Relaxed surfaces of FeCo3Ni3 (R3m)

Miller indices refer to the conventional cell with roughly a = 2.5 Å, c = 42.5 Å. A slab's termination, or an adsorbate's site, needn't be the most stable one. Unless it was free, the lattice is the bulk crystal's, which may come from another functional.

A (0001) slab (3 Co, 1 Fe and 3 Ni atoms, net moment 10.6 μB), relaxed in r2SCAN with the first 4 atoms held:
7
Lattice="2.4768 0 0 -1.2384 2.145 0 0 0 26.3388" pbc="T T F"
Ni 0 0 5.84
Co 0 1.43 7.824
Co 1.238 0.715 9.859
Co 0 0 11.87
Ni 0 1.43 13.913
Fe 1.238 0.715 15.976
Ni 0 0 17.983

A (0001) slab with H added as an adsorbate (21 Co, 7 Fe, 1 H and 21 Ni atoms, net moment 74.5 μB), relaxed in r2SCAN with the first 28 atoms held:
50
Lattice="-1.2384 6.4349 0 -6.192 2.145 0 0 0 26.3388" pbc="T T F"
Ni 0 0 5.84
Ni -3.715 2.145 5.84
Ni -1.238 2.145 5.84
Ni -4.954 4.29 5.84
Ni -2.477 4.29 5.84
Ni -6.192 6.435 5.84
Ni -3.715 6.435 5.84
Co -2.477 1.43 7.824
Co -6.192 3.575 7.824
Co -3.715 3.575 7.824
Co -1.238 3.575 7.824
Co -4.954 5.72 7.824
Co -2.477 5.72 7.824
Co -6.192 7.865 7.824
Co -1.238 0.715 9.859
Co -4.954 2.86 9.859
Co -2.477 2.86 9.859
Co -6.192 5.005 9.859
Co -3.715 5.005 9.859
Co -1.238 5.005 9.859
Co -4.954 7.15 9.859
Co 0 0 11.87
Co -3.715 2.145 11.87
Co -1.238 2.145 11.87
Co -4.954 4.29 11.87
Co -2.477 4.29 11.87
Co -6.192 6.435 11.87
Co -3.715 6.435 11.87
Ni -2.478 1.43 13.913
Ni -6.191 3.576 13.913
Ni -3.715 3.575 13.908
Ni -1.239 3.576 13.908
Ni -4.954 5.719 13.908
Ni -2.477 5.719 13.913
Ni -6.191 7.865 13.908
Fe -1.238 0.715 15.975
Fe -4.953 2.856 15.968
Fe -2.474 2.862 15.968
Fe -6.193 5.003 15.969
Fe -3.719 5.007 15.968
Fe -1.239 5.007 15.969
Fe -4.952 7.149 15.969
Ni -6.187 2.143 18.015
Ni -1.239 2.15 18.015
Ni -3.735 2.153 17.964
Ni -4.937 4.303 17.964
Ni -2.473 4.269 17.964
Ni -6.192 6.435 17.954
Ni -3.719 6.432 18.015
H -1.238 0.715 18.929

A (0001) slab with H added as an adsorbate (21 Co, 7 Fe, 1 H and 21 Ni atoms, net moment 74.5 μB), relaxed in r2SCAN with the first 28 atoms held:
50
Lattice="-1.2384 6.4349 0 -6.192 2.145 0 0 0 26.3388" pbc="T T F"
Ni 0 0 5.84
Ni -3.715 2.145 5.84
Ni -1.238 2.145 5.84
Ni -4.954 4.29 5.84
Ni -2.477 4.29 5.84
Ni -6.192 6.435 5.84
Ni -3.715 6.435 5.84
Co -2.477 1.43 7.824
Co -6.192 3.575 7.824
Co -3.715 3.575 7.824
Co -1.238 3.575 7.824
Co -4.954 5.72 7.824
Co -2.477 5.72 7.824
Co -6.192 7.865 7.824
Co -1.238 0.715 9.859
Co -4.954 2.86 9.859
Co -2.477 2.86 9.859
Co -6.192 5.005 9.859
Co -3.715 5.005 9.859
Co -1.238 5.005 9.859
Co -4.954 7.15 9.859
Co 0 0 11.87
Co -3.715 2.145 11.87
Co -1.238 2.145 11.87
Co -4.954 4.29 11.87
Co -2.477 4.29 11.87
Co -6.192 6.435 11.87
Co -3.715 6.435 11.87
Ni -2.477 1.43 13.916
Ni -6.19 3.575 13.908
Ni -3.716 3.576 13.908
Ni -1.239 3.575 13.906
Ni -4.954 5.718 13.908
Ni -2.477 5.721 13.906
Ni -6.191 7.865 13.906
Fe -1.237 0.715 15.974
Fe -4.95 2.858 15.964
Fe -2.478 2.861 15.974
Fe -6.196 5.003 15.964
Fe -3.715 5.01 15.964
Fe -1.238 5.005 15.959
Fe -4.954 7.149 15.974
Ni -3.726 2.15 18.014
Ni -1.229 2.152 18.014
Ni -4.954 4.29 17.957
Ni -2.479 4.303 17.962
Ni -6.203 6.427 17.962
Ni -3.714 6.423 18.014
Ni -7.418 8.575 17.962
H -2.477 1.43 18.909

A (0001) slab with CO added as an adsorbate (1 C, 21 Co, 7 Fe, 21 Ni and 1 O atoms, net moment 73.7 μB), relaxed in r2SCAN with the first 28 atoms held:
51
Lattice="-1.2384 6.4349 0 -6.192 2.145 0 0 0 26.3388" pbc="T T F"
Ni 0 0 5.856
Ni -3.715 2.145 5.856
Ni -1.238 2.145 5.856
Ni -4.954 4.29 5.856
Ni -2.477 4.29 5.856
Ni -6.192 6.435 5.856
Ni -3.715 6.435 5.856
Fe -1.238 0.715 7.863
Fe -4.954 2.86 7.863
Fe -2.477 2.86 7.863
Fe -6.192 5.005 7.863
Fe -3.715 5.005 7.863
Fe -1.238 5.005 7.863
Fe -4.954 7.15 7.863
Ni -2.477 1.43 9.926
Ni -6.192 3.575 9.926
Ni -3.715 3.575 9.926
Ni -1.238 3.575 9.926
Ni -4.954 5.72 9.926
Ni -2.477 5.72 9.926
Ni -6.192 7.865 9.926
Co 0 0 11.969
Co -3.715 2.145 11.969
Co -1.238 2.145 11.969
Co -4.954 4.29 11.969
Co -2.477 4.29 11.969
Co -6.192 6.435 11.969
Co -3.715 6.435 11.969
Co -1.238 0.717 13.967
Co -4.957 2.86 13.98
Co -2.478 2.859 13.967
Co -6.19 5.007 13.98
Co -3.714 5.002 13.98
Co -1.238 5.005 13.988
Co -4.952 7.149 13.967
Co -2.477 1.429 15.983
Co -6.193 3.577 16.004
Co -3.717 3.572 16.004
Co -1.246 3.566 16.012
Co -4.951 5.719 16.004
Co -2.48 5.73 16.012
Co -6.18 7.862 16.013
Ni -6.155 2.135 17.98
Ni -3.716 2.142 18.046
Ni -1.24 2.146 18.046
Ni -4.953 4.289 17.979
Ni -2.487 4.326 17.98
Ni -6.218 6.406 17.98
Ni -3.713 6.434 18.046
C -2.474 1.428 19.366
O -2.476 1.427 20.542

A (0001) slab with CO added as an adsorbate (1 C, 21 Co, 7 Fe, 21 Ni and 1 O atoms, net moment 73.7 μB), relaxed in r2SCAN with the first 28 atoms held:
51
Lattice="-1.2384 6.4349 0 -6.192 2.145 0 0 0 26.3388" pbc="T T F"
Ni 0 0 5.856
Ni -3.715 2.145 5.856
Ni -1.238 2.145 5.856
Ni -4.954 4.29 5.856
Ni -2.477 4.29 5.856
Ni -6.192 6.435 5.856
Ni -3.715 6.435 5.856
Fe -1.238 0.715 7.863
Fe -4.954 2.86 7.863
Fe -2.477 2.86 7.863
Fe -6.192 5.005 7.863
Fe -3.715 5.005 7.863
Fe -1.238 5.005 7.863
Fe -4.954 7.15 7.863
Ni -2.477 1.43 9.926
Ni -6.192 3.575 9.926
Ni -3.715 3.575 9.926
Ni -1.238 3.575 9.926
Ni -4.954 5.72 9.926
Ni -2.477 5.72 9.926
Ni -6.192 7.865 9.926
Co 0 0 11.969
Co -3.715 2.145 11.969
Co -1.238 2.145 11.969
Co -4.954 4.29 11.969
Co -2.477 4.29 11.969
Co -6.192 6.435 11.969
Co -3.715 6.435 11.969
Co -1.238 0.715 13.972
Co -4.955 2.86 13.975
Co -2.476 2.858 13.975
Co -6.188 5.008 13.979
Co -3.714 5.006 13.975
Co -1.238 5 13.979
Co -4.958 7.152 13.979
Co -2.476 1.43 16.001
Co -6.192 3.574 16.001
Co -3.715 3.574 16.008
Co -1.239 3.576 16.006
Co -4.954 5.718 16.006
Co -2.477 5.719 16.001
Co -6.19 7.865 16.006
Ni -3.74 2.154 17.983
Ni -4.933 4.306 17.983
Ni -2.473 4.263 17.983
Ni -6.192 6.434 17.974
Ni -0.002 0.005 18.051
Ni -1.242 2.139 18.051
Ni -3.709 6.433 18.05
C -1.238 0.713 19.384
O -1.239 0.713 20.559
